Relaxed structures from a DFT study of interstitial Fe in GaN (P63mc)

They can include metastable forms and reference structures, such as a clean host or a free molecule. Learned potentials proposed many of the starting structures, and made any amorphous part.

A periodic cell (FeGa150N150, charge +3, net moment 5 μB), relaxed in HSE06:
301
Lattice="15.9242 0 0 -7.9621 13.7908 0 0 0 15.534" pbc="T T T"
Ga -0.002 1.84 0
Ga 3.184 1.828 0.001
Ga 6.368 1.828 0.001
Ga 9.554 1.84 0
Ga 12.738 1.846 0
Ga 4.776 4.548 0.009
Ga -1.6 4.594 0
Ga 1.569 4.565 0.012
Ga 7.983 4.565 0.012
Ga 11.152 4.594 0
Ga -3.186 7.354 0
Ga -0.04 7.352 0.012
Ga 9.593 7.352 0.012
Ga -4.769 10.119 0.001
Ga -1.603 10.119 0.001
Ga 1.549 10.138 0.009
Ga 8.003 10.138 0.009
Ga -6.361 12.877 0.001
Ga -0.011 12.877 0.001
Ga 3.167 12.907 0.012
Ga 6.385 12.907 0.012
Ga 3.041 7.273 0.135
Ga 6.512 7.273 0.134
Ga 4.776 10.279 0.134
N -0.001 1.839 1.948
N 3.184 1.842 1.947
N 6.368 1.843 1.947
N 9.553 1.839 1.948
N 12.738 1.839 1.95
N -1.593 4.597 1.95
N 4.776 4.61 1.941
N 11.145 4.597 1.95
N -3.186 7.356 1.948
N -4.782 10.112 1.947
N -1.59 10.112 1.947
N 1.603 10.107 1.941
N 7.95 10.107 1.941
N -6.373 12.869 1.947
N -3.186 12.872 1.943
N 0.002 12.869 1.947
N 1.591 4.598 1.956
N 7.962 4.598 1.956
N -0.001 7.354 1.956
N 3.175 7.351 2.009
N 6.377 7.351 2.009
N 9.553 7.354 1.956
N 4.776 10.123 2.009
N 3.184 12.872 1.956
N 6.368 12.872 1.956
Ga 1.59 0.92 2.588
Ga 4.776 0.917 2.586
Ga 7.962 0.92 2.588
Ga 11.145 0.929 2.594
Ga 14.331 0.929 2.594
Ga -0.009 3.672 2.594
Ga 3.179 3.672 2.596
Ga 6.374 3.672 2.596
Ga 9.562 3.672 2.594
Ga 12.738 3.678 2.59
Ga -1.602 6.432 2.594
Ga 1.558 6.416 2.635
Ga 4.776 6.42 2.636
Ga 7.995 6.416 2.635
Ga 11.155 6.432 2.594
Ga -3.186 9.193 2.587
Ga -0.008 9.192 2.596
Ga 3.17 9.202 2.636
Ga 6.382 9.202 2.635
Ga 9.561 9.192 2.596
Ga -4.776 11.954 2.586
Ga -1.596 11.954 2.586
Ga 1.589 11.959 2.596
Ga 4.776 11.991 2.635
Ga 7.963 11.959 2.596
N 1.59 0.92 4.535
N 4.776 0.919 4.533
N 7.962 0.92 4.535
N 11.146 0.92 4.541
N 14.33 0.92 4.541
N -0.002 3.678 4.541
N 3.185 3.68 4.542
N 6.367 3.68 4.542
N 9.554 3.678 4.541
N 12.738 3.678 4.54
N -1.594 6.435 4.541
N 11.146 6.435 4.541
N -3.186 9.193 4.535
N 0.002 9.194 4.542
N 9.551 9.194 4.542
N 1.593 11.95 4.542
N 7.96 11.95 4.542
N -4.778 11.952 4.533
N -1.594 11.952 4.533
N 1.589 6.434 4.566
N 4.776 6.436 4.567
N 7.964 6.434 4.565
N 3.184 9.194 4.567
N 6.369 9.194 4.567
N 4.776 11.955 4.565
Ga -0.001 1.839 5.177
Ga 3.184 1.833 5.171
Ga 6.368 1.834 5.171
Ga 9.553 1.839 5.177
Ga 12.738 1.842 5.179
Ga -1.596 4.596 5.179
Ga 1.587 4.588 5.186
Ga 4.776 4.587 5.19
Ga 7.965 4.588 5.186
Ga 11.148 4.596 5.179
Ga -3.186 7.356 5.177
Ga -0.011 7.356 5.186
Ga 3.179 7.352 5.2
Ga 6.374 7.352 5.2
Ga 9.563 7.356 5.186
Ga -4.774 10.117 5.171
Ga -1.598 10.117 5.171
Ga 1.583 10.118 5.19
Ga 4.776 10.119 5.2
Ga 7.97 10.118 5.19
Ga -6.366 12.874 5.171
Ga -3.186 12.872 5.171
Ga -0.006 12.874 5.171
Ga 3.178 12.88 5.186
Ga 6.374 12.88 5.186
N -0.001 1.839 7.128
N 3.184 1.835 7.121
N 6.368 1.835 7.121
N 9.554 1.839 7.128
N 12.738 1.84 7.13
N -1.594 4.597 7.13
N 1.589 4.596 7.134
N 4.776 4.593 7.142
N 7.964 4.596 7.134
N 11.146 4.597 7.13
N -3.186 7.355 7.128
N -0.003 7.353 7.134
N 9.556 7.353 7.134
N -4.775 10.115 7.121
N -1.597 10.115 7.121
N 1.588 10.115 7.142
N 7.964 10.115 7.142
N -6.368 12.873 7.121
N -3.186 12.872 7.123
N -0.004 12.873 7.121
N 3.184 12.875 7.134
N 6.368 12.875 7.134
N 3.184 7.355 7.155
N 6.369 7.355 7.155
N 4.776 10.114 7.155
Ga 1.591 0.92 7.756
Ga 4.776 0.917 7.756
Ga 7.961 0.92 7.756
Ga 11.146 0.926 7.764
Ga 14.33 0.926 7.764
Ga -0.007 3.675 7.764
Ga 3.175 3.666 7.753
Ga 6.378 3.666 7.753
Ga 9.559 3.675 7.764
Ga 12.738 3.678 7.763
Ga -1.599 6.432 7.764
Ga 1.581 6.43 7.764
Ga 4.776 6.427 7.764
Ga 7.971 6.43 7.763
Ga 11.151 6.432 7.764
Ga -3.186 9.194 7.756
Ga -0.016 9.192 7.753
Ga 3.176 9.199 7.764
Ga 6.376 9.198 7.764
Ga 9.568 9.192 7.753
Ga -4.776 11.954 7.756
Ga -1.596 11.954 7.756
Ga 1.586 11.966 7.753
Ga 4.776 11.964 7.763
Ga 7.967 11.966 7.753
N 1.589 0.921 9.711
N 4.776 0.919 9.712
N 7.963 0.921 9.711
N 11.147 0.921 9.719
N 14.33 0.921 9.719
N -0.003 3.678 9.719
N 3.17 3.666 9.707
N 6.382 3.666 9.707
N 9.555 3.678 9.719
N 12.738 3.678 9.717
N -1.594 6.434 9.719
N 1.59 6.435 9.729
N 4.776 6.422 9.745
N 7.963 6.435 9.729
N 11.147 6.434 9.719
N -3.186 9.191 9.711
N -0.018 9.189 9.707
N 3.172 9.201 9.745
N 6.38 9.201 9.745
N 9.571 9.189 9.707
N -4.778 11.953 9.712
N -1.594 11.953 9.712
N 1.587 11.97 9.707
N 4.776 11.954 9.729
N 7.965 11.97 9.707
Ga -0.001 1.839 10.347
Ga 3.181 1.826 10.342
Ga 6.372 1.826 10.342
Ga 9.553 1.839 10.347
Ga 12.738 1.843 10.349
Ga 4.776 4.541 10.289
Ga -1.597 4.595 10.349
Ga 1.585 4.588 10.347
Ga 7.967 4.588 10.346
Ga 11.149 4.595 10.349
Ga 3.174 7.35 10.31
Ga 6.378 7.35 10.31
Ga -3.186 7.356 10.347
Ga -0.012 7.355 10.346
Ga 9.565 7.355 10.346
Ga -4.765 10.118 10.342
Ga -1.607 10.118 10.342
Ga 1.543 10.141 10.289
Ga 4.776 10.125 10.31
Ga 8.009 10.141 10.289
Ga -6.361 12.881 10.342
Ga -3.186 12.872 10.344
Ga -0.011 12.881 10.342
Ga 3.179 12.882 10.346
Ga 6.374 12.882 10.346
N 0 1.838 12.303
N 3.181 1.824 12.299
N 6.372 1.824 12.299
N 9.552 1.838 12.303
N 12.738 1.839 12.304
N 4.776 4.491 12.262
N -1.593 4.597 12.304
N 1.597 4.601 12.308
N 7.955 4.601 12.308
N 11.145 4.597 12.304
N -3.186 7.357 12.303
N 0.005 7.358 12.308
N 3.209 7.37 12.336
N 6.343 7.37 12.336
N 9.547 7.358 12.307
N -4.764 10.118 12.299
N -1.608 10.118 12.299
N 4.776 10.085 12.336
N 1.5 10.166 12.262
N 8.052 10.166 12.262
N -6.36 12.882 12.299
N -3.186 12.872 12.299
N -0.012 12.882 12.299
N 3.184 12.864 12.308
N 6.368 12.864 12.308
Ga 4.776 6.265 12.733
Ga 3.036 9.279 12.733
Ga 6.516 9.279 12.733
Ga 1.59 0.921 12.939
Ga 4.776 0.912 12.936
Ga 7.963 0.921 12.939
Ga 11.147 0.93 12.937
Ga 14.329 0.93 12.937
Ga 3.155 3.636 12.938
Ga 6.398 3.636 12.938
Ga -0.01 3.674 12.937
Ga 9.563 3.674 12.937
Ga 12.738 3.678 12.94
Ga -1.602 6.43 12.937
Ga 1.568 6.422 12.95
Ga 7.985 6.422 12.95
Ga 11.154 6.43 12.937
Ga -3.186 9.192 12.939
Ga -0.052 9.19 12.938
Ga 9.605 9.19 12.938
Ga -4.771 11.956 12.936
Ga -1.601 11.956 12.936
Ga 1.569 11.999 12.938
Ga 4.776 11.98 12.95
Ga 7.983 11.999 12.938
Fe 4.776 8.275 14.106
N 1.59 0.921 14.893
N 4.776 0.922 14.89
N 7.963 0.921 14.893
N 11.145 0.927 14.89
N 14.331 0.927 14.89
N -0.007 3.674 14.89
N 3.183 3.688 14.89
N 6.37 3.688 14.89
N 9.56 3.674 14.89
N 12.738 3.678 14.892
N -1.6 6.433 14.89
N 1.556 6.415 14.901
N 7.996 6.415 14.901
N 11.153 6.433 14.89
N 4.776 6.496 14.871
N -3.186 9.192 14.893
N 0.008 9.188 14.89
N 3.235 9.164 14.871
N 6.317 9.164 14.871
N 9.545 9.188 14.89
N 1.601 11.948 14.89
N 7.951 11.948 14.89
N -4.781 11.951 14.89
N -1.591 11.951 14.89
N 4.776 11.993 14.901
Ga -3.186 12.872 15.529

A periodic cell (FeGa150N150, charge +2, net moment 4 μB), relaxed in HSE06:
301
Lattice="15.9242 0 0 -7.9621 13.7908 0 0 0 15.534" pbc="T T T"
Ga -0.001 1.839 0
Ga 3.185 1.83 0.001
Ga 6.369 1.83 0.001
Ga 9.553 1.841 0
Ga 12.737 1.845 0.001
Ga -1.599 4.595 0.001
Ga 1.574 4.568 0.009
Ga 4.777 4.564 0.007
Ga 7.973 4.578 0.008
Ga 11.148 4.596 0
Ga -3.188 7.355 0
Ga -0.03 7.353 0.01
Ga 9.576 7.354 0.008
Ga -4.771 10.118 0.001
Ga -1.599 10.117 0.001
Ga 1.565 10.129 0.006
Ga 7.99 10.129 0.007
Ga -6.362 12.875 0.001
Ga -0.007 12.875 0.001
Ga 3.172 12.898 0.01
Ga 6.385 12.901 0.009
Ga 3.082 7.266 0.112
Ga 6.454 7.306 0.084
Ga 4.802 10.246 0.112
N 3.184 1.84 1.95
N 6.368 1.84 1.949
N 9.553 1.84 1.949
N 4.775 4.602 1.949
N -3.187 7.355 1.949
N -4.779 10.113 1.949
N -1.591 10.112 1.949
N 1.598 10.11 1.947
N 7.957 10.112 1.949
N -6.371 12.871 1.95
N -3.185 12.871 1.946
N 0.001 12.87 1.949
N -0.001 1.839 1.95
N 12.738 1.839 1.951
N -1.594 4.597 1.951
N 1.59 4.596 1.957
N 7.96 4.597 1.955
N 11.145 4.598 1.951
N 3.177 7.347 2.002
N -0.002 7.354 1.957
N 6.372 7.353 1.99
N 9.553 7.356 1.955
N 4.78 10.124 2.002
N 3.184 12.872 1.957
N 6.369 12.873 1.957
Ga 1.591 0.92 2.588
Ga 4.776 0.917 2.587
Ga 7.962 0.92 2.587
Ga 11.145 0.927 2.592
Ga 14.331 0.927 2.593
Ga -0.008 3.673 2.593
Ga 3.181 3.672 2.595
Ga 6.372 3.673 2.594
Ga 9.557 3.675 2.592
Ga 12.737 3.678 2.59
Ga -1.601 6.433 2.592
Ga 1.565 6.42 2.625
Ga 4.78 6.422 2.623
Ga 7.981 6.425 2.615
Ga 11.15 6.434 2.592
Ga -3.186 9.193 2.587
Ga -0.005 9.193 2.595
Ga 3.174 9.199 2.62
Ga 6.383 9.197 2.623
Ga 9.559 9.194 2.594
Ga -4.776 11.953 2.587
Ga -1.595 11.953 2.586
Ga 1.59 11.956 2.595
Ga 4.777 11.983 2.625
Ga 7.964 11.957 2.595
N 1.59 0.92 4.538
N 4.776 0.919 4.536
N 7.962 0.92 4.537
N 11.146 0.921 4.541
N 14.33 0.921 4.542
N -0.003 3.678 4.542
N 3.184 3.679 4.543
N 6.368 3.679 4.543
N 9.553 3.678 4.541
N 12.737 3.678 4.54
N -1.595 6.435 4.541
N 11.145 6.436 4.541
N -3.186 9.193 4.537
N 0.001 9.194 4.543
N 9.552 9.194 4.543
N -4.778 11.952 4.536
N -1.594 11.952 4.535
N 1.592 11.95 4.543
N 7.96 11.951 4.544
N 1.589 6.434 4.561
N 4.776 6.435 4.561
N 7.962 6.435 4.555
N 3.184 9.194 4.559
N 6.369 9.194 4.561
N 4.776 11.955 4.561
Ga -0.001 1.839 5.177
Ga 3.184 1.835 5.173
Ga 6.368 1.835 5.172
Ga 9.553 1.84 5.177
Ga 12.738 1.841 5.179
Ga -1.596 4.596 5.179
Ga 1.588 4.59 5.184
Ga 4.776 4.59 5.187
Ga 7.964 4.592 5.182
Ga 11.146 4.597 5.178
Ga -3.187 7.355 5.177
Ga -0.009 7.355 5.183
Ga 3.181 7.353 5.194
Ga 6.372 7.353 5.194
Ga 9.559 7.355 5.182
Ga -4.775 10.116 5.172
Ga -1.597 10.116 5.171
Ga 1.586 10.116 5.187
Ga 4.776 10.117 5.194
Ga 7.967 10.117 5.187
Ga -6.367 12.873 5.173
Ga -3.186 12.872 5.172
Ga -0.005 12.874 5.171
Ga 3.18 12.879 5.183
Ga 6.373 12.878 5.184
N -0.002 1.839 7.129
N 3.183 1.836 7.124
N 6.368 1.836 7.123
N 9.553 1.84 7.129
N 12.738 1.84 7.13
N -1.595 4.597 7.13
N 1.588 4.596 7.133
N 4.776 4.594 7.139
N 7.963 4.598 7.133
N 11.146 4.597 7.13
N -3.187 7.355 7.129
N -0.004 7.352 7.132
N 3.183 7.356 7.149
N 6.368 7.355 7.147
N 9.554 7.353 7.133
N -4.776 10.115 7.123
N -1.597 10.115 7.122
N 1.589 10.115 7.141
N 4.776 10.113 7.15
N 7.963 10.115 7.139
N -6.368 12.873 7.124
N -3.186 12.872 7.124
N -0.005 12.874 7.122
N 3.185 12.875 7.132
N 6.368 12.875 7.133
Ga 1.591 0.92 7.759
Ga 4.776 0.918 7.758
Ga 7.961 0.921 7.758
Ga 11.146 0.925 7.764
Ga 14.33 0.925 7.765
Ga -0.006 3.676 7.765
Ga 3.176 3.669 7.755
Ga 6.376 3.669 7.755
Ga 9.556 3.677 7.764
Ga 12.737 3.678 7.764
Ga -1.599 6.433 7.764
Ga 1.583 6.431 7.764
Ga 4.777 6.43 7.765
Ga 7.966 6.433 7.767
Ga 11.148 6.434 7.764
Ga -3.187 9.193 7.758
Ga -0.015 9.191 7.751
Ga 3.179 9.196 7.769
Ga 6.374 9.196 7.765
Ga 9.564 9.192 7.755
Ga -4.777 11.953 7.758
Ga -1.596 11.953 7.757
Ga 1.587 11.965 7.751
Ga 4.776 11.961 7.764
Ga 7.965 11.963 7.755
N 1.589 0.921 9.712
N 4.776 0.919 9.713
N 7.963 0.922 9.711
N 11.146 0.922 9.719
N 14.329 0.922 9.719
N -0.004 3.678 9.719
N 3.172 3.668 9.708
N 6.379 3.668 9.707
N 9.553 3.679 9.719
N 12.737 3.678 9.718
N -1.596 6.434 9.719
N 1.588 6.433 9.725
N 4.778 6.424 9.737
N 7.959 6.437 9.729
N 11.145 6.435 9.719
N -3.187 9.191 9.711
N -0.02 9.188 9.704
N 3.175 9.199 9.748
N 6.38 9.198 9.737
N 9.567 9.19 9.707
N -4.778 11.953 9.713
N -1.594 11.952 9.713
N 1.587 11.971 9.704
N 4.777 11.956 9.725
N 7.964 11.967 9.708
Ga -0.001 1.839 10.349
Ga 3.181 1.829 10.345
Ga 6.37 1.829 10.344
Ga 9.552 1.84 10.349
Ga 1.586 4.589 10.349
Ga 4.776 4.554 10.301
Ga 7.964 4.592 10.35
Ga 3.178 7.341 10.325
Ga -3.188 7.355 10.349
Ga -0.01 7.354 10.348
Ga 6.372 7.353 10.338
Ga 9.559 7.355 10.35
Ga -4.769 10.117 10.344
Ga -1.606 10.116 10.344
Ga 1.544 10.141 10.285
Ga 4.786 10.125 10.325
Ga 7.998 10.135 10.301
Ga -6.363 12.879 10.345
Ga -3.186 12.872 10.346
Ga -0.01 12.881 10.344
Ga 3.181 12.88 10.348
Ga 6.373 12.88 10.349
Ga 12.738 1.843 10.351
Ga -1.597 4.596 10.351
Ga 11.147 4.597 10.351
N 0 1.838 12.305
N 3.181 1.823 12.3
N 6.372 1.823 12.3
N 9.552 1.84 12.305
N 12.738 1.84 12.306
N 4.776 4.494 12.264
N -1.595 4.597 12.306
N 1.594 4.596 12.309
N 7.954 4.601 12.308
N 11.144 4.598 12.306
N -3.188 7.356 12.305
N 0.002 7.357 12.308
N 3.196 7.351 12.326
N 6.341 7.371 12.337
N 9.547 7.359 12.308
N -4.763 10.119 12.3
N -1.609 10.118 12.3
N 4.786 10.104 12.326
N 1.492 10.171 12.253
N 8.05 10.165 12.264
N -6.359 12.882 12.3
N -3.185 12.871 12.301
N -0.012 12.882 12.3
N 3.184 12.868 12.308
N 6.371 12.87 12.309
Ga 3.034 9.28 12.706
Ga 4.779 6.257 12.82
Ga 6.525 9.281 12.82
Ga 1.59 0.92 12.942
Ga 4.776 0.912 12.939
Ga 7.962 0.921 12.941
Ga 11.146 0.929 12.94
Ga 14.33 0.929 12.94
Ga 3.158 3.637 12.942
Ga 6.394 3.637 12.942
Ga -0.01 3.674 12.94
Ga 9.558 3.677 12.94
Ga 12.736 3.679 12.942
Ga -1.601 6.431 12.94
Ga 11.149 6.432 12.94
Ga -3.187 9.192 12.941
Ga -0.05 9.189 12.942
Ga 9.601 9.192 12.942
Ga -4.772 11.956 12.939
Ga -1.599 11.955 12.939
Ga 1.571 11.997 12.942
Ga 7.983 11.994 12.942
Ga 1.573 6.422 12.951
Ga 7.973 6.429 12.953
Ga 4.779 11.975 12.951
Fe 4.68 8.331 14.023
N 1.59 0.92 14.895
N 4.777 0.92 14.892
N 7.963 0.919 14.894
N 11.145 0.926 14.893
N 14.331 0.928 14.893
N -0.008 3.673 14.893
N 3.182 3.679 14.893
N 6.37 3.679 14.892
N 9.556 3.676 14.893
N 12.736 3.679 14.894
N -1.6 6.434 14.893
N 1.561 6.415 14.903
N 4.78 6.442 14.882
N 7.983 6.423 14.903
N 11.149 6.435 14.893
N -3.185 9.193 14.894
N 0.003 9.19 14.892
N 3.197 9.186 14.897
N 6.365 9.188 14.882
N 9.553 9.192 14.892
N -4.778 11.952 14.892
N -1.591 11.951 14.892
N 1.597 11.95 14.892
N 4.779 11.989 14.904
N 7.959 11.953 14.894
Ga -3.185 12.871 15.53

A periodic cell (FeGa150N150, charge +1, net moment 3 μB), relaxed in HSE06:
301
Lattice="15.9242 0 0 -7.9621 13.7908 0 0 0 15.534" pbc="T T T"
Ga -0.001 1.838 0
Ga 3.184 1.84 -0.001
Ga 6.37 1.838 0
Ga 9.554 1.835 0.001
Ga 12.739 1.835 0.001
Ga -1.59 4.592 0.006
Ga 1.593 4.596 -0.001
Ga 4.775 4.596 -0.001
Ga 7.959 4.592 0.006
Ga 11.146 4.58 0.02
Ga -3.177 7.35 0.015
Ga 0.005 7.355 0.006
Ga 3.184 7.356 0
Ga 6.364 7.355 0.006
Ga 9.545 7.35 0.015
Ga -4.778 10.123 0.015
Ga -1.578 10.122 0.02
Ga 1.596 10.115 0.001
Ga 4.773 10.115 0.001
Ga 7.947 10.122 0.02
Ga -6.373 12.876 0.006
Ga -3.183 12.876 0.006
Ga 0.003 12.874 0.001
Ga 3.184 12.871 0
Ga 6.366 12.874 0.001
N 3.184 1.839 1.95
N 1.592 4.597 1.95
N 4.776 4.597 1.95
N -0.001 1.838 1.951
N 6.37 1.838 1.951
N 9.554 1.837 1.952
N 12.739 1.837 1.952
N -1.593 4.596 1.956
N 7.962 4.596 1.956
N 11.146 4.594 1.964
N -3.184 7.355 1.963
N 0 7.356 1.956
N 3.184 7.356 1.951
N 6.369 7.356 1.956
N 9.553 7.355 1.963
N -4.778 10.114 1.963
N -1.59 10.115 1.964
N 1.593 10.114 1.952
N 4.776 10.114 1.952
N 7.959 10.115 1.964
N -6.371 12.872 1.956
N -3.185 12.872 1.956
N 0.001 12.872 1.952
N 3.184 12.871 1.952
N 6.368 12.872 1.952
Ga 1.592 0.922 2.586
Ga 4.777 0.922 2.586
Ga 7.962 0.919 2.588
Ga 11.146 0.918 2.589
Ga 14.331 0.919 2.588
Ga 0.002 3.676 2.586
Ga 3.184 3.678 2.586
Ga 6.367 3.676 2.586
Ga 9.552 3.673 2.591
Ga 12.741 3.673 2.591
Ga -1.59 6.434 2.593
Ga 1.594 6.434 2.586
Ga 4.774 6.434 2.586
Ga 7.958 6.434 2.593
Ga 11.146 6.434 2.595
Ga -3.184 9.195 2.595
Ga 0.004 9.194 2.591
Ga 3.184 9.194 2.588
Ga 6.364 9.194 2.591
Ga 9.552 9.195 2.595
Ga -4.778 11.956 2.593
Ga -1.59 11.956 2.591
Ga 1.593 11.953 2.589
Ga 4.775 11.953 2.589
Ga 7.959 11.956 2.591
N 1.592 0.922 4.537
N 4.777 0.922 4.537
N 7.962 0.919 4.54
N 11.146 0.919 4.541
N 14.331 0.919 4.54
N 0.002 3.676 4.537
N 3.184 3.678 4.538
N 6.367 3.676 4.537
N 9.554 3.675 4.542
N 12.738 3.675 4.542
N -1.591 6.434 4.546
N 1.594 6.434 4.537
N 4.774 6.434 4.537
N 7.959 6.434 4.546
N 11.146 6.435 4.55
N -3.185 9.194 4.55
N 0.002 9.196 4.542
N 3.184 9.194 4.54
N 6.367 9.196 4.542
N 9.554 9.194 4.55
N -4.778 11.955 4.546
N -1.59 11.953 4.542
N 1.593 11.952 4.541
N 4.776 11.952 4.541
N 7.959 11.953 4.542
Ga -0.001 1.838 5.172
Ga 3.184 1.84 5.172
Ga 6.37 1.838 5.172
Ga 9.554 1.836 5.176
Ga 12.738 1.836 5.176
Ga -1.591 4.589 5.167
Ga 1.593 4.596 5.172
Ga 4.775 4.596 5.172
Ga 7.959 4.589 5.167
Ga 11.146 4.591 5.174
Ga -3.183 7.353 5.175
Ga 0.007 7.357 5.167
Ga 3.184 7.356 5.172
Ga 6.361 7.357 5.167
Ga 9.551 7.353 5.175
Ga -4.778 10.116 5.175
Ga -1.588 10.116 5.174
Ga 1.594 10.115 5.176
Ga 4.774 10.115 5.176
Ga 7.957 10.116 5.174
Ga -6.376 12.877 5.167
Ga -3.18 12.877 5.167
Ga 0.002 12.873 5.176
Ga 3.184 12.871 5.176
Ga 6.366 12.873 5.176
N -0.002 1.838 7.125
N 3.184 1.84 7.126
N 6.371 1.838 7.125
N 9.555 1.837 7.13
N 12.738 1.837 7.13
N -1.59 4.585 7.119
N 1.592 4.597 7.126
N 4.776 4.597 7.126
N 7.959 4.585 7.119
N 11.146 4.592 7.13
N -3.178 7.351 7.14
N 0.011 7.359 7.119
N 3.184 7.357 7.125
N 6.357 7.359 7.119
N 9.547 7.351 7.14
N -4.778 10.122 7.14
N -1.589 10.116 7.13
N 1.593 10.115 7.13
N 4.775 10.115 7.13
N 7.957 10.116 7.13
N -6.379 12.88 7.119
N -3.176 12.88 7.119
N 0.001 12.872 7.13
N 3.184 12.871 7.129
N 6.367 12.872 7.13
Ga -1.565 6.42 7.721
Ga 7.934 6.42 7.721
Ga 11.146 6.427 7.749
Ga -3.178 9.198 7.749
Ga 9.546 9.198 7.749
Ga -4.778 11.984 7.721
Ga 1.59 0.927 7.759
Ga 4.779 0.927 7.759
Ga 7.962 0.919 7.763
Ga 11.146 0.917 7.764
Ga 14.331 0.919 7.763
Ga 0.005 3.672 7.759
Ga 3.184 3.678 7.761
Ga 6.364 3.672 7.759
Ga 9.552 3.672 7.762
Ga 12.741 3.672 7.762
Ga 1.599 6.434 7.759
Ga 4.769 6.434 7.759
Ga 0.005 9.195 7.762
Ga 3.184 9.194 7.763
Ga 6.364 9.195 7.762
Ga -1.59 11.956 7.762
Ga 1.594 11.953 7.764
Ga 4.775 11.953 7.764
Ga 7.958 11.956 7.762
N 1.589 0.934 9.713
N 4.779 0.934 9.713
N 7.961 0.92 9.717
N 11.146 0.919 9.718
N 14.332 0.92 9.717
N 0.01 3.668 9.713
N 3.184 3.677 9.714
N 6.358 3.668 9.713
N 9.55 3.676 9.718
N 12.742 3.676 9.718
N -1.513 6.389 9.68
N 1.605 6.431 9.713
N 4.763 6.431 9.713
N 7.882 6.39 9.68
N 11.146 6.424 9.718
N -3.175 9.2 9.718
N 0.003 9.192 9.718
N 3.184 9.193 9.717
N 6.366 9.192 9.718
N 9.544 9.2 9.718
N -4.778 12.044 9.68
N -1.593 11.956 9.718
N 1.592 11.952 9.718
N 4.776 11.952 9.718
N 7.962 11.956 9.718
Ga -3.05 7.276 10.247
Ga 9.418 7.277 10.248
Ga -4.778 10.27 10.247
Ga -0.002 1.838 10.354
Ga 3.184 1.845 10.352
Ga 6.37 1.838 10.354
Ga 9.554 1.832 10.353
Ga 12.738 1.832 10.353
Ga -1.575 4.561 10.356
Ga 1.597 4.594 10.352
Ga 4.772 4.594 10.352
Ga 7.943 4.561 10.356
Ga 11.146 4.579 10.358
Ga 0.039 7.357 10.356
Ga 3.184 7.356 10.354
Ga 6.329 7.357 10.356
Ga -1.578 10.122 10.358
Ga 1.597 10.117 10.353
Ga 4.771 10.117 10.353
Ga 7.946 10.122 10.358
Ga -6.392 12.905 10.356
Ga -3.164 12.905 10.356
Ga 0.005 12.874 10.353
Ga 3.184 12.871 10.354
Ga 6.363 12.874 10.353
Fe -4.777 8.275 11.364
N -0.002 1.838 12.307
N 3.184 1.839 12.306
N 6.37 1.838 12.307
N 9.553 1.834 12.306
N 12.739 1.834 12.306
N -1.589 4.59 12.306
N 1.592 4.597 12.306
N 4.776 4.597 12.306
N 7.958 4.59 12.306
N 11.146 4.57 12.311
N -3.156 7.339 12.334
N 9.525 7.338 12.334
N 0.007 7.355 12.306
N 3.184 7.356 12.307
N 6.361 7.355 12.306
N -4.778 10.147 12.333
N -1.569 10.127 12.311
N 1.596 10.115 12.306
N 4.772 10.115 12.306
N 7.938 10.127 12.311
N -6.374 12.878 12.306
N -3.181 12.878 12.306
N 0.004 12.874 12.306
N 3.184 12.871 12.307
N 6.365 12.874 12.306
Ga 1.591 0.927 12.947
Ga 4.777 0.928 12.947
Ga 7.962 0.919 12.945
Ga 11.146 0.916 12.945
Ga 14.331 0.919 12.945
Ga 0.006 3.673 12.947
Ga 3.184 3.678 12.943
Ga 6.362 3.673 12.947
Ga 9.544 3.662 12.95
Ga 12.748 3.662 12.95
Ga 1.599 6.432 12.947
Ga 4.769 6.432 12.947
Ga 0.018 9.193 12.95
Ga 3.184 9.194 12.945
Ga 6.351 9.193 12.95
Ga -1.584 11.968 12.95
Ga 1.594 11.953 12.945
Ga 4.774 11.953 12.945
Ga 7.953 11.968 12.95
Ga -1.565 6.42 12.957
Ga 7.934 6.42 12.957
Ga 11.147 6.353 13.01
Ga -3.113 9.236 13.01
Ga 9.482 9.236 13.01
Ga -4.778 11.984 12.957
N 1.592 0.92 14.897
N 4.777 0.92 14.897
N 7.961 0.919 14.896
N 11.146 0.919 14.897
N 14.331 0.92 14.896
N 0 3.677 14.897
N 3.184 3.678 14.894
N 6.368 3.677 14.897
N 9.553 3.676 14.901
N 12.74 3.676 14.901
N -1.589 6.433 14.903
N 1.593 6.435 14.897
N 4.776 6.435 14.897
N 7.957 6.433 14.903
N 11.146 6.428 14.93
N -3.179 9.198 14.93
N 0.001 9.193 14.9
N 3.184 9.194 14.896
N 6.368 9.193 14.901
N 9.547 9.198 14.93
N -4.778 11.957 14.903
N -1.593 11.953 14.9
N 1.592 11.952 14.897
N 4.777 11.952 14.897
N 7.961 11.953 14.901
